Relaxed structures from a DFT study of Ta on Hf's site next to interstitial H in HfZrO4 (Pc); polar orthorhombic phase, Hf and Zr in alternate (001) planes

They can include metastable forms, forms that only their symmetry keeps from distorting, and reference structures, such as a clean host or a free molecule. Many lattices were held, and may come from another functional. Learned potentials proposed many of the starting structures, and made any amorphous part.

A supercell with the defect (1 H, 15 Hf, 64 O, 1 Ta and 16 Zr atoms), relaxed in r2SCAN:
97
Lattice="10.5309 0 -0.0159 -0.0154 5.0511 10.1562 5.2654 -10.1022 -0.008" pbc="T T T"
Hf 5.434 -8.947 0.001
Hf 8.082 -6.251 -0.009
Hf 13.332 -6.222 0
Hf 10.664 -3.841 0.027
Hf 2.791 -1.167 0.002
O 6.706 -5.237 1.243
O 11.964 -5.227 1.265
O 9.349 -4.955 1.255
O 4.071 -4.863 1.266
O 1.397 -0.193 1.262
O 6.688 -0.234 1.252
O 9.283 0.146 1.286
O 4.05 0.184 1.252
O 8.719 -2.409 1.507
O 11.22 -7.958 1.785
O 5.936 -7.937 1.809
O 8.588 -7.246 1.806
O 13.848 -7.219 1.82
O 5.985 -2.884 1.824
O 3.332 -2.157 1.824
O 11.219 -2.866 1.854
Zr 10.396 -6.259 2.539
Zr 7.753 -3.891 2.5
Zr 13.003 -3.855 2.531
Zr 5.103 -1.182 2.529
Zr 2.455 1.164 2.531
Zr 7.732 1.163 2.527
Zr 5.109 -6.23 2.552
Zr 10.274 -1.197 2.591
H 8.234 -1.325 3.19
O 6.505 -5.197 3.807
O 11.758 -5.228 3.811
O 3.86 -4.834 3.816
O 9.135 -4.809 3.815
O 1.223 -0.193 3.823
O 6.483 -0.156 3.834
O 3.859 0.204 3.814
O 9.179 0.397 3.921
O 7.181 -7.888 4.343
O 12.416 -7.878 4.328
O 9.804 -7.215 4.365
O 15.117 -7.16 4.392
O 12.443 -2.861 4.384
O 4.551 -2.173 4.372
O 7.193 -2.815 4.452
O 9.85 -2.108 4.476
Hf 13.338 -6.215 5.048
Ta 8.108 -1.135 4.958
Hf 8.075 -6.203 5.067
Hf 5.43 -3.864 5.084
Hf 10.721 -3.891 5.093
Hf 2.802 -1.157 5.078
Hf 5.424 1.188 5.077
Hf 10.739 1.213 5.083
O 6.692 -5.226 6.327
O 11.944 -5.239 6.326
O 9.325 -4.878 6.336
O 14.568 -4.839 6.321
O 6.735 -0.224 6.26
O 11.956 -0.177 6.34
O 4.062 0.183 6.345
O 9.311 0.155 6.32
O 8.56 -2.172 6.785
O 5.916 -2.91 6.925
O 11.206 -2.895 6.909
O 3.297 -2.154 6.901
O 5.938 2.134 6.883
O 0.688 2.172 6.913
O 3.305 2.878 6.89
O 8.57 2.879 6.854
Zr 10.36 -6.257 7.613
Zr 15.63 -6.218 7.571
Zr 12.996 -3.858 7.609
Zr 7.738 -3.849 7.601
Zr 5.093 -1.2 7.62
Zr 10.356 -1.181 7.601
Zr 7.74 1.166 7.582
Zr 2.458 1.185 7.652
O 6.475 -5.247 8.885
O 11.737 -5.24 8.873
O 9.103 -4.879 8.88
O 14.378 -4.858 8.888
O 6.472 -0.199 8.868
O 11.709 -0.178 8.906
O 3.839 0.181 8.907
O 9.09 0.18 8.894
O 9.801 2.851 9.325
O 7.148 -2.876 9.439
O 12.422 -2.861 9.446
O 9.764 -2.231 9.386
O 7.125 2.194 9.374
O 4.515 2.848 9.445
O 4.52 -2.196 9.452
O 1.889 2.179 9.489
Hf 10.687 -3.897 10.128
Hf 5.428 1.164 10.139
Hf 8.064 3.845 10.099

A supercell with the defect (1 H, 15 Hf, 64 O, 1 Ta and 16 Zr atoms), relaxed in HSE06:
97
Lattice="10.5309 0 -0.0159 -0.0154 5.0511 10.1562 5.2654 -10.1022 -0.008" pbc="T T T"
Hf 5.434 -8.941 0.011
Hf 8.082 -6.255 0
Hf 13.33 -6.227 0.013
Hf 10.666 -3.837 0.037
Hf 2.791 -1.17 0.009
O 6.718 -5.227 1.246
O 11.976 -5.214 1.273
O 9.359 -4.962 1.261
O 4.083 -4.875 1.272
O 1.415 -0.174 1.264
O 6.696 -0.221 1.258
O 9.293 0.138 1.298
O 4.063 0.171 1.258
O 8.719 -2.412 1.52
O 5.95 -7.92 1.798
O 11.234 -7.942 1.774
O 8.602 -7.261 1.793
O 13.86 -7.236 1.808
O 5.994 -2.871 1.811
O 11.229 -2.847 1.842
O 3.344 -2.171 1.812
Zr 10.395 -6.261 2.549
Zr 7.75 -3.892 2.507
Zr 13 -3.848 2.545
Zr 5.101 -1.186 2.537
Zr 2.455 1.167 2.541
Zr 7.729 1.162 2.536
Zr 5.104 -6.232 2.561
Zr 10.275 -1.195 2.601
H 8.23 -1.313 3.19
O 6.491 -5.186 3.806
O 11.743 -5.217 3.814
O 3.844 -4.845 3.819
O 9.121 -4.824 3.817
O 1.212 -0.181 3.824
O 6.477 -0.15 3.834
O 3.848 0.191 3.816
O 9.171 0.391 3.934
O 7.173 -7.879 4.331
O 12.41 -7.868 4.312
O 9.797 -7.228 4.35
O 15.109 -7.167 4.378
O 7.188 -2.806 4.434
O 12.434 -2.85 4.37
O 4.544 -2.185 4.356
O 9.841 -2.118 4.457
Ta 8.11 -1.137 4.958
Hf 8.076 -6.209 5.077
Hf 13.338 -6.221 5.058
Hf 5.431 -3.86 5.092
Hf 10.72 -3.887 5.104
Hf 2.803 -1.161 5.088
Hf 5.428 1.19 5.086
Hf 10.736 1.217 5.091
O 6.704 -5.214 6.333
O 11.957 -5.226 6.333
O 9.338 -4.891 6.342
O 14.582 -4.852 6.33
O 6.755 -0.208 6.258
O 11.97 -0.163 6.345
O 9.324 0.143 6.329
O 4.079 0.168 6.351
O 8.57 -2.186 6.768
O 8.583 2.863 6.844
O 5.928 -2.894 6.913
O 11.217 -2.879 6.897
O 3.307 -2.172 6.889
O 0.7 2.189 6.905
O 5.951 2.151 6.87
O 3.318 2.861 6.879
Zr 10.356 -6.261 7.622
Zr 15.626 -6.221 7.585
Zr 12.991 -3.857 7.62
Zr 7.734 -3.841 7.607
Zr 5.085 -1.208 7.632
Zr 10.353 -1.183 7.61
Zr 7.739 1.164 7.588
Zr 2.455 1.188 7.662
O 6.46 -5.233 8.888
O 11.722 -5.23 8.876
O 9.088 -4.889 8.881
O 14.362 -4.871 8.894
O 6.454 -0.185 8.865
O 11.693 -0.165 8.907
O 3.821 0.168 8.91
O 9.074 0.166 8.894
O 9.792 2.841 9.323
O 7.138 -2.862 9.422
O 12.412 -2.85 9.431
O 4.51 -2.208 9.438
O 9.755 -2.242 9.37
O 7.12 2.202 9.364
O 4.508 2.837 9.429
O 1.882 2.191 9.474
Hf 10.686 -3.892 10.136
Hf 5.427 1.167 10.147
Hf 8.061 3.836 10.115

A supercell with the defect (1 H, 15 Hf, 64 O, 1 Ta and 16 Zr atoms), relaxed in PBEsol:
97
Lattice="10.5309 0 -0.0159 -0.0154 5.0511 10.1562 5.2654 -10.1022 -0.008" pbc="T T T"
Hf 5.435 -8.947 0.002
Hf 8.081 -6.251 -0.01
Hf 13.332 -6.225 0.001
Hf 10.664 -3.84 0.029
Hf 2.791 -1.167 0.002
O 6.702 -5.242 1.251
O 11.961 -5.229 1.273
O 9.344 -4.955 1.263
O 4.067 -4.865 1.274
O 1.398 -0.19 1.269
O 6.686 -0.236 1.259
O 9.28 0.147 1.293
O 4.05 0.181 1.261
O 8.716 -2.411 1.513
O 11.227 -7.956 1.782
O 5.942 -7.933 1.806
O 8.595 -7.252 1.801
O 13.853 -7.227 1.817
O 5.985 -2.884 1.819
O 3.336 -2.162 1.822
O 11.219 -2.862 1.851
Zr 10.393 -6.261 2.537
Zr 7.749 -3.897 2.499
Zr 12.998 -3.857 2.53
Zr 5.101 -1.184 2.529
Zr 2.453 1.161 2.53
Zr 7.73 1.153 2.528
Zr 5.104 -6.23 2.55
Zr 10.263 -1.197 2.596
H 8.243 -1.298 3.157
O 6.503 -5.196 3.811
O 11.756 -5.23 3.813
O 3.856 -4.833 3.819
O 9.132 -4.81 3.819
O 1.222 -0.193 3.829
O 6.484 -0.16 3.839
O 3.859 0.205 3.818
O 9.179 0.403 3.936
O 7.183 -7.889 4.336
O 12.418 -7.882 4.324
O 9.805 -7.213 4.359
O 15.118 -7.157 4.387
O 12.441 -2.862 4.377
O 7.194 -2.806 4.427
O 4.55 -2.171 4.366
O 9.844 -2.108 4.467
Hf 13.34 -6.217 5.047
Ta 8.111 -1.128 4.96
Hf 8.076 -6.203 5.067
Hf 5.433 -3.862 5.081
Hf 10.722 -3.892 5.091
Hf 2.803 -1.157 5.077
Hf 5.426 1.189 5.078
Hf 10.744 1.216 5.086
O 6.694 -5.222 6.335
O 11.944 -5.238 6.333
O 9.326 -4.879 6.344
O 14.57 -4.839 6.327
O 6.737 -0.221 6.267
O 9.311 0.154 6.331
O 11.958 -0.175 6.35
O 4.063 0.182 6.353
O 8.563 -2.176 6.773
O 5.924 -2.902 6.916
O 11.21 -2.889 6.903
O 3.302 -2.16 6.898
O 5.943 2.139 6.881
O 0.694 2.178 6.914
O 3.31 2.873 6.887
O 8.575 2.877 6.854
Zr 10.357 -6.255 7.612
Zr 15.628 -6.215 7.572
Zr 12.993 -3.86 7.607
Zr 7.737 -3.847 7.601
Zr 5.091 -1.2 7.619
Zr 10.356 -1.18 7.602
Zr 7.739 1.166 7.584
Zr 2.458 1.184 7.654
O 6.473 -5.247 8.889
O 11.735 -5.242 8.876
O 9.101 -4.879 8.884
O 14.376 -4.858 8.89
O 6.47 -0.199 8.872
O 11.706 -0.178 8.911
O 3.836 0.179 8.912
O 9.088 0.18 8.897
O 9.8 2.854 9.325
O 7.147 -2.877 9.431
O 12.42 -2.864 9.438
O 4.52 -2.196 9.445
O 9.762 -2.232 9.377
O 7.126 2.19 9.372
O 4.514 2.848 9.437
O 1.89 2.176 9.485
Hf 10.687 -3.899 10.128
Hf 5.426 1.163 10.139
Hf 8.064 3.844 10.099

A supercell with the defect (1 H, 15 Hf, 64 O, 1 Ta and 16 Zr atoms), relaxed in RPBE:
97
Lattice="10.5309 0 -0.0159 -0.0154 5.0511 10.1562 5.2654 -10.1022 -0.008" pbc="T T T"
Hf 5.434 -8.949 -0.008
Hf 13.332 -6.222 -0.01
Hf 10.664 -3.842 0.02
O 6.689 -5.252 1.243
O 6.675 -0.251 1.25
O 4.034 0.195 1.249
O 11.947 -5.243 1.263
O 4.054 -4.85 1.264
O 9.334 -4.949 1.252
O 1.377 -0.21 1.262
O 9.266 0.157 1.279
O 8.716 -2.409 1.507
O 11.21 -7.971 1.803
O 5.925 -7.948 1.828
O 8.577 -7.237 1.826
O 13.838 -7.209 1.84
O 5.976 -2.895 1.843
O 3.322 -2.146 1.846
O 11.209 -2.877 1.876
Zr 10.392 -6.26 2.529
Zr 5.104 -6.226 2.541
Zr 7.752 -3.897 2.489
Zr 12.997 -3.86 2.519
Zr 5.1 -1.18 2.519
Zr 2.451 1.156 2.518
Zr 7.728 1.156 2.516
Zr 10.26 -1.193 2.585
H 8.249 -1.323 3.171
O 6.516 -5.211 3.799
O 11.767 -5.244 3.8
O 3.871 -4.819 3.806
O 9.145 -4.792 3.806
O 1.233 -0.209 3.816
O 6.492 -0.171 3.827
O 3.87 0.22 3.804
O 9.189 0.41 3.905
O 12.434 -7.901 4.344
O 7.204 -7.91 4.355
O 9.823 -7.192 4.38
O 15.137 -7.139 4.408
O 12.461 -2.883 4.4
O 4.569 -2.151 4.387
O 7.212 -2.826 4.453
O 9.865 -2.088 4.491
Hf 13.338 -6.215 5.038
Ta 8.109 -1.13 4.953
Hf 8.074 -6.2 5.057
Hf 5.43 -3.864 5.072
Hf 10.721 -3.894 5.082
Hf 2.801 -1.156 5.068
Hf 5.423 1.187 5.069
Hf 10.745 1.215 5.077
O 11.926 -5.254 6.323
O 6.678 -5.236 6.324
O 9.309 -4.864 6.333
O 14.552 -4.824 6.316
O 6.713 -0.24 6.262
O 11.94 -0.191 6.34
O 4.043 0.197 6.343
O 9.293 0.17 6.313
O 8.551 -2.159 6.806
O 5.908 -2.919 6.94
O 11.194 -2.906 6.927
O 3.286 -2.142 6.923
O 5.925 2.122 6.902
O 0.679 2.16 6.932
O 3.292 2.889 6.91
O 8.559 2.891 6.874
Zr 10.354 -6.254 7.602
Zr 15.627 -6.213 7.558
Zr 7.735 -3.852 7.591
Zr 12.99 -3.861 7.596
Zr 5.092 -1.195 7.607
Zr 10.353 -1.177 7.59
Zr 2.457 1.178 7.643
Zr 7.735 1.162 7.572
O 6.485 -5.263 8.876
O 11.747 -5.256 8.863
O 9.113 -4.865 8.871
O 14.389 -4.841 8.874
O 6.486 -0.218 8.862
O 11.721 -0.195 8.899
O 3.853 0.196 8.898
O 9.103 0.196 8.883
O 9.822 2.873 9.334
O 9.784 -2.211 9.398
O 7.142 2.173 9.382
O 7.168 -2.9 9.453
O 12.442 -2.885 9.461
O 4.542 -2.174 9.467
O 1.909 2.154 9.507
O 4.533 2.869 9.46
Hf 10.688 -3.901 10.118
Hf 8.066 -1.199 10.137
Hf 5.429 1.162 10.13
Hf 8.066 3.848 10.084
Hf 2.773 3.884 10.15
